Relaxed structures: CdBr2 on PdSe2

In the stack, the two sheets are strained by up to about 3% to share a cell.

The stack (Br28Cd14Pd12Se24), relaxed in r2SCAN+rVV10:
78
Lattice="8.0489 0 0 -1.4183 24.2691 0 0 0 22.077" pbc="T T F"
Se 5.019 2.076 6.984
Se 1.775 2.911 6.984
Se 0.742 6.126 6.956
Se 5.572 6.97 6.971
Se 4.55 10.179 6.989
Se 1.306 11.016 6.968
Se 0.279 14.222 6.977
Se 5.092 15.058 6.978
Se 4.074 18.259 6.981
Se 0.834 19.103 6.962
Se -0.193 22.309 6.981
Se 4.625 23.144 6.988
Pd 0.002 -0.002 7.781
Pd -0.236 4.041 7.768
Pd 3.786 4.036 7.755
Pd -0.47 8.087 7.771
Pd 3.559 8.09 7.757
Pd -0.705 12.136 7.772
Pd 3.314 12.135 7.77
Pd 3.079 16.182 7.771
Pd 7.102 16.18 7.774
Pd -1.178 20.224 7.768
Pd 2.846 20.218 7.761
Pd 2.609 24.264 7.774
Se 5.791 5.165 8.525
Se 2.553 6.003 8.499
Se 1.549 9.217 8.527
Se 5.321 13.267 8.546
Se 2.077 14.099 8.542
Se 1.066 17.322 8.54
Se 5.873 18.141 8.549
Se 1.616 22.172 8.534
Se 2.015 1.123 8.561
Se 6.814 1.959 8.557
Se 6.355 10.051 8.553
Se 4.854 21.344 8.551
Br 0.369 2.49 11.928
Br 4.391 2.487 11.915
Br 4.548 9.412 11.926
Br 2.645 12.869 11.94
Br 6.672 12.875 11.938
Br 0.704 16.332 11.945
Br 4.727 16.343 11.919
Br 2.805 19.815 11.914
Br 6.836 19.819 11.922
Br 0.868 23.298 11.945
Br 4.899 23.293 11.926
Br 2.473 5.95 11.979
Br 6.506 5.962 11.958
Br 0.519 9.416 11.954
Cd 0.305 0.174 13.498
Cd 4.336 0.177 13.493
Cd 2.409 3.632 13.503
Cd 6.429 3.637 13.496
Cd 0.474 7.106 13.515
Cd 4.507 7.112 13.508
Cd 2.578 10.569 13.501
Cd 6.594 10.57 13.502
Cd 0.649 14.032 13.502
Cd 4.674 14.039 13.495
Cd 2.749 17.505 13.493
Cd 6.765 17.504 13.495
Cd 0.819 20.972 13.494
Cd 4.842 20.977 13.489
Br 2.351 1.325 15.062
Br 6.374 1.325 15.06
Br 0.421 4.786 15.067
Br 4.451 4.787 15.065
Br 2.517 8.263 15.067
Br 6.537 8.263 15.071
Br 0.595 11.729 15.064
Br 4.619 11.728 15.062
Br 2.69 15.196 15.06
Br 6.709 15.196 15.061
Br 0.762 18.66 15.055
Br 4.786 18.663 15.055
Br -1.168 22.124 15.059
Br 2.858 22.125 15.056
